Relaxed surfaces of MgTi4Co5 (R-3m)

Miller indices refer to the conventional cell with roughly a = 4.2 Å, c = 25.9 Å. A slab's termination, or an adsorbate's site, needn't be the most stable one. Unless it was free, the lattice is the bulk crystal's, which may come from another functional.

A (0001) slab (10 Co, 2 Mg and 8 Ti atoms, net moment 5.4 μB), relaxed in r2SCAN with the first 10 atoms held:
20
Lattice="4.2156 0 0 -2.1078 3.6508 0 0 0 30.9842" pbc="T T F"
Co 2.108 1.217 11.66
Ti 0 0 12.538
Co 0 2.434 13.312
Ti 2.108 1.217 14.316
Co 0 0 15.015
Mg 0 2.434 15.97
Co 2.108 1.217 16.925
Ti 0 0 17.624
Co 0 2.434 18.628
Ti 2.108 1.217 19.402
Mg 0 0 7.258
Co 0 2.434 8.529
Ti 2.108 1.217 8.978
Co 0 0 10.015
Ti 0 2.434 10.774
Co 0 0 20.286
Ti 0 2.434 21.162
Co 2.108 1.217 21.983
Ti 0 0 22.842
Co 0 2.434 23.466

A (0001) slab (20 Co, 4 Mg and 16 Ti atoms, net moment 15.1 μB), relaxed in r2SCAN:
40
Lattice="4.2156 0 0 0 7.3016 0 0 0 31.9393" pbc="T T F"
Mg 0 7.253 7.22
Co 0 2.416 8.422
Co 2.108 6.1 8.432
Ti 2.108 1.211 9.064
Ti 0 4.879 9.086
Co 2.108 3.648 9.938
Co 0 7.296 9.983
Ti 0 2.437 10.773
Ti 2.108 6.081 10.79
Co 2.108 1.216 11.649
Co 0 4.866 11.647
Ti 0 0.003 12.543
Ti 2.108 3.648 12.537
Co 0 2.436 13.311
Co 2.108 6.083 13.314
Ti 2.108 1.218 14.316
Ti 0 4.867 14.316
Co 0 0 15.012
Co 2.108 3.651 15.012
Mg 0 2.434 15.97
Mg 2.108 6.085 15.97
Co 2.108 1.217 16.927
Co 0 4.868 16.928
Ti 2.108 3.652 17.623
Ti 0 7.3 17.623
Co 0 2.435 18.626
Co 2.108 6.083 18.628
Ti 2.108 1.214 19.396
Ti 0 4.87 19.403
Co 0 0.001 20.29
Co 2.108 3.652 20.292
Ti 0 2.438 21.15
Ti 2.108 6.082 21.166
Co 2.108 1.222 21.956
Co 0 4.871 22.002
Ti 0 0.006 22.875
Ti 2.108 3.64 22.854
Co 0 2.419 23.508
Co 2.108 6.103 23.517
Mg 2.108 1.265 24.719

A (11-20) slab (25 Co, 5 Mg and 20 Ti atoms, net moment 11.4 μB), relaxed in r2SCAN:
50
Lattice="7.3016 0 0 2.4339 8.6197 0 0 0 23.1312" pbc="T T F"
Mg 0 0 7.111
Ti 2.438 3.456 7.312
Ti 7.298 5.164 7.312
Ti 4.861 1.718 7.42
Ti 4.874 6.901 7.42
Co 2.498 0.998 7.451
Co 7.238 7.622 7.451
Co 7.35 2.691 7.552
Co 4.868 4.31 7.567
Co 2.385 5.929 7.552
Co 6.083 0.939 9.435
Ti 1.214 1.653 9.422
Ti 8.521 6.967 9.422
Co 3.652 7.681 9.435
Mg 3.651 0 9.492
Co 3.643 2.634 9.457
Ti 6.103 3.452 9.471
Co 1.217 4.31 9.464
Ti 3.632 5.168 9.471
Co 6.093 5.985 9.457
Mg 0 0 11.566
Co 2.437 0.96 11.566
Ti 4.885 1.659 11.566
Co 7.316 2.661 11.566
Ti 2.423 3.42 11.566
Co 4.868 4.31 11.566
Ti 7.312 5.199 11.566
Co 2.42 5.958 11.566
Ti 4.851 6.96 11.566
Co 7.298 7.659 11.566
Mg 3.651 0 13.64
Co 6.083 0.939 13.696
Ti 1.214 1.653 13.709
Co 3.643 2.634 13.675
Ti 6.103 3.452 13.66
Co 1.217 4.31 13.667
Ti 3.632 5.168 13.66
Co 6.093 5.985 13.675
Ti 8.521 6.967 13.709
Co 3.652 7.681 13.696
Co 7.35 2.691 15.579
Co 4.868 4.31 15.564
Co 2.385 5.929 15.579
Co 2.498 0.998 15.68
Ti 4.861 1.718 15.711
Ti 4.874 6.901 15.711
Co 7.238 7.622 15.68
Ti 2.438 3.456 15.819
Ti 7.298 5.164 15.819
Mg 0 0 16.02

A (1 0 -1 10) slab (25 Co, 5 Mg and 20 Ti atoms, net moment 10.7 μB), relaxed in r2SCAN:
50
Lattice="4.2156 0 0 0 14.9128 0 0 0 23.2927" pbc="T T F"
Mg 2.108 8.921 7.147
Ti 2.108 0.068 7.4
Ti 2.108 2.999 7.417
Ti 2.108 5.938 7.452
Co 0 10.521 7.47
Co 0 13.525 7.53
Co 0 7.327 7.637
Ti 2.108 11.972 7.551
Co 0 1.517 7.668
Co 0 4.469 7.679
Ti 0 8.997 9.391
Co 2.108 13.515 9.442
Co 2.108 1.571 9.493
Co 2.108 10.398 9.549
Ti 0 2.991 9.585
Co 2.108 4.477 9.577
Ti 0 5.987 9.567
Co 2.108 7.429 9.576
Mg 0 11.956 9.564
Ti 0 14.91 9.573
Mg 2.108 0.017 11.646
Co 0 1.558 11.594
Co 0 4.545 11.639
Co 0 7.473 11.646
Ti 2.108 8.968 11.594
Ti 2.108 11.988 11.566
Ti 2.108 2.959 11.727
Ti 2.108 5.979 11.699
Co 0 10.401 11.654
Co 0 13.388 11.699
Ti 0 0.037 13.72
Mg 0 2.991 13.729
Co 2.108 4.549 13.744
Co 2.108 7.518 13.717
Ti 0 8.959 13.725
Co 2.108 10.47 13.715
Ti 0 11.956 13.708
Co 2.108 13.375 13.799
Co 2.108 1.432 13.851
Ti 0 5.95 13.901
Co 0 10.478 15.614
Co 0 13.429 15.625
Ti 2.108 2.974 15.742
Co 0 7.619 15.655
Co 0 1.422 15.763
Co 0 4.426 15.823
Ti 2.108 9.009 15.841
Ti 2.108 11.947 15.875
Ti 2.108 14.878 15.893
Mg 2.108 6.026 16.146

A (10-14) slab (20 Co, 4 Mg and 16 Ti atoms, net moment 12.1 μB), relaxed in r2SCAN:
40
Lattice="4.2156 0 0 0 9.8992 0 0 0 27.9805" pbc="T T F"
Co 0 0.402 7.644
Ti 2.108 1.769 8.063
Co 0 3 8.699
Ti 0 7.936 8.712
Mg 2.108 4.714 8.906
Co 2.108 9.409 9.285
Ti 0 0.876 9.892
Co 0 5.979 9.933
Co 2.108 2.21 10.486
Ti 2.108 7.123 10.548
Ti 0 3.703 11.031
Co 0 8.587 11.092
Co 2.108 4.851 11.753
Ti 2.108 9.894 11.794
Co 0 1.362 12.418
Mg 0 6.301 12.43
Ti 2.108 2.724 13.013
Co 2.108 7.748 13.004
Co 0 3.981 13.693
Ti 0 8.961 13.732
Ti 2.108 5.451 14.249
Co 2.108 0.532 14.288
Ti 0 1.789 14.968
Co 0 6.665 14.977
Co 2.108 3.151 15.563
Mg 2.108 8.112 15.551
Ti 0 4.519 16.187
Co 0 9.562 16.227
Ti 2.108 0.811 16.95
Co 2.108 5.826 16.889
Ti 0 7.289 17.433
Co 0 2.304 17.494
Co 2.108 8.434 18.047
Ti 2.108 3.638 18.089
Co 0 5.003 18.695
Mg 0 9.698 19.075
Co 2.108 1.514 19.281
Ti 2.108 6.477 19.268
Ti 0 2.745 19.917
Co 2.108 4.111 20.337
